Relaxed surfaces of SrPt2As2 (I4/mmm)

Miller indices refer to the conventional cell with roughly a = 4.4 Å, c = 10.1 Å. A slab's termination, or an adsorbate's site, needn't be the most stable one. Unless it was free, the lattice is the bulk crystal's, which may come from another functional.

A (103) slab (12 As, 12 Pt and 6 Sr atoms), relaxed in r2SCAN with the first 10 atoms held:
30
Lattice="4.5044 0 0 -2.2522 8.4484 0 0 0 30.2726" pbc="T T F"
Pt 0 2.766 13.108
As 0 0.261 13.523
Sr 0 6.089 13.784
As 2.252 3.469 14.046
Pt 2.252 0.965 14.46
Pt 2.252 7.612 15.812
As 2.252 5.107 16.227
Sr 0 2.487 16.488
As 0 8.315 16.75
Pt 0 5.81 17.164
As 0 7.228 7.783
Pt 2.252 1.208 8.23
As 0 2.219 8.357
Sr 2.252 4.63 8.379
Pt 2.252 7.911 8.815
Pt 0 6.475 10.108
As 0 3.838 10.673
Sr 2.252 1.11 11.171
As 2.252 6.823 11.196
Pt 2.252 4.318 11.737
Pt 2.252 4.258 18.536
As 2.252 1.753 19.077
Sr 2.252 7.466 19.102
As 0 4.738 19.599
Pt 0 2.101 20.165
Pt 2.252 0.665 21.458
Sr 2.252 3.946 21.894
As 0 6.358 21.916
Pt 2.252 7.368 22.042
As 0 1.348 22.49

A (102) slab (14 As, 14 Pt and 7 Sr atoms), relaxed in r2SCAN with the first 13 atoms held:
35
Lattice="4.5044 0 0 0 13.5665 0 0 0 27.0603" pbc="T T F"
Pt 2.252 2.697 11.846
Pt 2.252 9.48 11.846
Sr 2.252 12.872 11.846
As 0 10.356 12.624
As 2.252 7.108 12.752
Pt 0 1.201 13.53
Sr 0 4.593 13.53
Pt 0 7.985 13.53
As 2.252 2.078 14.308
As 0 12.396 14.436
Pt 2.252 6.489 15.214
Sr 2.252 9.881 15.214
Pt 2.252 13.272 15.214
As 0 5.245 7.665
Sr 2.252 2.65 8.619
Pt 2.252 5.673 8.56
Pt 2.252 12.886 8.894
As 0 0.279 9.005
Pt 0 11.33 9.289
As 2.252 10.337 9.484
Sr 0 8.066 9.772
Pt 0 5.136 10.15
As 0 1.828 11.057
As 2.252 5.049 11.112
As 2.252 4.137 15.949
As 0 7.358 16.003
Pt 0 4.05 16.91
Sr 0 1.12 17.289
As 2.252 12.416 17.576
Pt 0 11.423 17.771
As 0 8.907 18.055
Pt 2.252 9.867 18.166
Sr 2.252 6.536 18.441
Pt 2.252 3.513 18.501
As 0 3.941 19.395

A (101) slab (8 As, 8 Pt and 4 Sr atoms), relaxed in r2SCAN with the first 8 atoms held:
20
Lattice="4.5044 0 0 -2.2522 5.5493 0 0 0 30.76" pbc="T T F"
Pt 2.252 5.125 12.292
Sr 2.252 1.893 13.322
Pt 0 4.211 14.351
As 2.252 5.282 14.826
As 0 2.225 15.934
Pt 2.252 3.297 16.409
Sr 2.252 0.065 17.438
Pt 0 2.383 18.468
As 2.252 1.354 7.453
Pt 0 1.894 8.3
Sr 2.252 4.407 8.894
Pt 2.252 1.516 9.923
As 0 1.655 10.921
As 0 4.101 11.81
As 2.252 3.407 18.95
As 0 0.303 19.839
Pt 2.252 0.442 20.837
Sr 0 3.1 21.866
Pt 0 0.064 22.46
As 2.252 0.604 23.307

A (105) slab (24 As, 24 Pt and 12 Sr atoms), relaxed in r2SCAN with the first 22 atoms held:
60
Lattice="9.0089 0 0 -2.2522 12.3505 0 0 0 26.4985" pbc="T T F"
Sr 2.252 4.136 11.4
Sr 6.757 4.136 11.4
As 0 6.75 11.718
As 4.504 6.75 11.718
Pt 0 9.285 11.862
Pt 4.504 9.285 11.862
Pt 2.252 7.231 12.787
Pt 6.757 7.231 12.787
As 2.252 9.766 12.931
As 6.757 9.766 12.931
Sr 2.252 0.029 13.249
Sr 6.757 0.029 13.249
As 0 2.643 13.568
As 4.504 2.643 13.568
Pt 0 5.178 13.712
Pt 4.504 5.178 13.712
Pt 2.252 3.124 14.637
Pt 6.757 3.124 14.637
As 2.252 5.659 14.78
As 6.757 5.659 14.78
Sr 0 8.273 15.099
Sr 4.504 8.273 15.099
Sr -0.006 0.719 7.541
Pt 2.234 5.116 8.376
Pt 6.769 5.099 8.373
As 6.698 2.546 8.476
As 2.299 2.557 8.464
As 4.504 6.01 8.456
As -0.006 6.004 8.574
Pt 4.498 3.551 8.885
Pt -0.001 3.477 9.051
Sr 6.753 8.096 9.614
Sr 2.251 8.153 9.58
As 4.552 10.465 9.649
As -0.057 10.475 9.656
Pt 6.749 11.507 9.921
Pt 2.465 0.583 10.13
Pt 6.513 0.566 10.12
As -0.005 1.538 10.655
As 4.495 1.785 10.662
Pt 2.239 11.106 10.863
Pt 4.518 1.302 15.636
As 2.261 10.624 15.837
As 6.761 10.871 15.843
Pt 0.243 11.843 16.378
Pt 4.291 11.826 16.368
Pt 0.008 0.901 16.578
As 2.204 1.944 16.849
As 6.814 1.934 16.842
Sr 0.004 4.312 16.884
Sr 4.505 4.255 16.918
Pt 6.758 8.932 17.447
Pt 2.259 8.857 17.613
As 6.763 6.405 17.924
As 2.253 6.398 18.042
As 0.059 9.862 18.023
As 4.458 9.851 18.035
Pt -0.012 7.31 18.125
Pt 4.523 7.293 18.122
Sr 6.763 11.69 18.958
